Relaxed surfaces of Pt3SnBi5 (P31m)

Miller indices refer to the conventional cell with roughly a = 6.6 Å, c = 6.2 Å. A slab's termination, or an adsorbate's site, needn't be the most stable one. Unless it was free, the lattice is the bulk crystal's, which may come from another functional.

A (0001) slab (10 Bi, 6 Pt and 2 Sn atoms), relaxed in RPBE with the first 6 atoms held:
18
Lattice="6.6409 0 0 -3.3204 5.7512 0 0 0 24.4603" pbc="T T F"
Bi 4.089 0 11.076
Bi 1.276 2.21 11.076
Bi -2.045 3.542 11.076
Sn 0 0 13.384
Bi 3.32 1.917 14.189
Bi 0 3.834 14.189
Sn 0 0 7.157
Bi 3.32 1.917 8.006
Bi 0 3.834 8.006
Pt 1.712 0 9.315
Pt -0.856 1.482 9.315
Pt 2.465 4.269 9.315
Pt 1.711 0 15.533
Pt -0.856 1.482 15.533
Pt 2.465 4.269 15.533
Bi 4.032 0 17.232
Bi 1.304 2.259 17.232
Bi -2.016 3.492 17.232

A (0001) slab (10 Bi, 6 Pt and 2 Sn atoms), relaxed in RPBE with the first 10 atoms held:
18
Lattice="6.6409 0 0 -3.3204 5.7512 0 0 0 24.4603" pbc="T T F"
Sn 0 0 5.907
Bi 3.32 1.917 6.756
Bi 0 3.834 6.756
Pt 1.712 0 8.065
Pt -0.856 1.482 8.065
Pt 2.465 4.269 8.065
Bi 4.089 0 9.826
Bi 1.276 2.21 9.826
Bi -2.045 3.542 9.826
Sn 0 0 12.134
Bi 3.32 1.917 13.071
Bi 0 3.834 13.071
Pt 1.688 0 14.353
Pt -0.844 1.462 14.353
Pt 2.476 4.289 14.353
Bi 4.016 0 16.059
Bi 1.312 2.273 16.059
Bi -2.008 3.478 16.059

A (0001) slab with O added as an adsorbate (10 Bi, 1 O, 6 Pt and 2 Sn atoms), relaxed in RPBE with the first 12 atoms held:
19
Lattice="6.6409 0 0 -3.3204 5.7512 0 0 0 24.4603" pbc="T T F"
Bi 4.032 0 5.978
Bi 1.304 2.259 5.978
Bi -2.016 3.492 5.978
Pt 1.711 0 7.677
Pt -0.856 1.482 7.677
Pt 2.465 4.269 7.677
Bi 3.32 1.917 9.022
Bi 0 3.834 9.022
Sn 0 0 9.826
Bi 4.089 0 12.134
Bi 1.276 2.21 12.134
Bi -2.045 3.542 12.134
Pt 1.674 0.005 13.839
Pt 2.479 4.304 13.839
Pt -0.853 1.477 13.911
Bi 3.418 2.084 15.27
Bi -0.191 3.832 15.269
Sn -3.16 5.475 16.172
O -2.112 3.659 16.625

A (0001) slab with O added as an adsorbate (10 Bi, 1 O, 6 Pt and 2 Sn atoms), relaxed in RPBE with the first 10 atoms held:
19
Lattice="6.6409 0 0 -3.3204 5.7512 0 0 0 24.4603" pbc="T T F"
Sn 0 0 5.907
Bi 3.32 1.917 6.756
Bi 0 3.834 6.756
Pt 1.712 0 8.065
Pt -0.856 1.482 8.065
Pt 2.465 4.269 8.065
Bi 4.089 0 9.826
Bi 1.276 2.21 9.826
Bi -2.045 3.542 9.826
Sn 0 0 12.134
Bi 3.321 1.918 13.126
Bi 0 3.835 13.053
Pt -0.756 1.491 14.377
Pt 2.408 4.352 14.378
Pt -1.651 5.662 14.377
Bi 1.327 2.307 16.117
Bi -1.986 3.449 16.117
Bi 0.659 5.747 16.117
O 0.001 3.835 17.221

A (0001) slab with O added as an adsorbate (10 Bi, 1 O, 6 Pt and 2 Sn atoms), relaxed in RPBE with the first 10 atoms held:
19
Lattice="6.6409 0 0 -3.3204 5.7512 0 0 0 24.4603" pbc="T T F"
Sn 0 0 5.907
Bi 3.32 1.917 6.756
Bi 0 3.834 6.756
Pt 1.712 0 8.065
Pt -0.856 1.482 8.065
Pt 2.465 4.269 8.065
Bi 4.089 0 9.826
Bi 1.276 2.21 9.826
Bi -2.045 3.542 9.826
Sn 0 0 12.134
Bi 3.325 1.922 13.022
Bi 0.002 3.84 13.022
Pt 1.732 0.006 14.224
Pt -0.86 1.503 14.224
Pt 2.459 4.259 14.23
Bi 4.601 0.009 16.271
Bi 1.032 1.788 16.26
Bi -2.293 3.989 16.271
O 0.004 0.007 17.32

A (0001) slab with O added as an adsorbate (10 Bi, 1 O, 6 Pt and 2 Sn atoms), relaxed in RPBE with the first 12 atoms held:
19
Lattice="6.6409 0 0 -3.3204 5.7512 0 0 0 24.4603" pbc="T T F"
Bi 4.032 0 5.978
Bi 1.304 2.259 5.978
Bi -2.016 3.492 5.978
Pt 1.711 0 7.677
Pt -0.856 1.482 7.677
Pt 2.465 4.269 7.677
Bi 3.32 1.917 9.022
Bi 0 3.834 9.022
Sn 0 0 9.826
Bi 4.089 0 12.134
Bi 1.276 2.21 12.134
Bi -2.045 3.542 12.134
Pt 1.752 0 13.899
Pt -0.876 1.517 13.899
Pt 2.444 4.234 13.899
Bi 3.32 1.917 15.214
Bi 0 3.834 15.214
Sn 0 0 15.97
O 0 0 17.834

A (0001) slab with CO added as an adsorbate (10 Bi, 1 C, 1 O, 6 Pt and 2 Sn atoms), relaxed in RPBE with the first 12 atoms held:
20
Lattice="6.6409 0 0 -3.3204 5.7512 0 0 0 24.4603" pbc="T T F"
Bi 4.032 0 5.978
Bi 1.304 2.259 5.978
Bi -2.016 3.492 5.978
Pt 1.711 0 7.677
Pt -0.856 1.482 7.677
Pt 2.465 4.269 7.677
Bi 3.32 1.917 9.022
Bi 0 3.834 9.022
Sn 0 0 9.826
Bi 4.089 0 12.134
Bi 1.276 2.21 12.134
Bi -2.045 3.542 12.134
Pt 1.708 0 13.896
Pt -0.854 1.48 13.896
Pt 2.467 4.272 13.897
Bi 3.32 1.917 15.201
Bi 0 3.834 15.201
Sn 0 0.002 16.062
C 3.246 5.728 20.739
O 0.048 1.079 21.002

A (0001) slab with CO added as an adsorbate (10 Bi, 1 C, 1 O, 6 Pt and 2 Sn atoms), relaxed in RPBE with the first 10 atoms held:
20
Lattice="6.6409 0 0 -3.3204 5.7512 0 0 0 24.4603" pbc="T T F"
Sn 0 0 5.907
Bi 3.32 1.917 6.756
Bi 0 3.834 6.756
Pt 1.712 0 8.065
Pt -0.856 1.482 8.065
Pt 2.465 4.269 8.065
Bi 4.089 0 9.826
Bi 1.276 2.21 9.826
Bi -2.045 3.542 9.826
Sn 0 0 12.134
Bi 3.321 1.916 13.069
Bi 0.001 3.834 13.069
Pt 1.687 0 14.353
Pt -0.843 1.46 14.353
Pt 2.478 4.29 14.353
Bi 4.019 -0.001 16.056
Bi 1.312 2.27 16.056
Bi -2.009 3.48 16.056
C 3.611 1.051 20.67
O 3.503 2.094 21.117
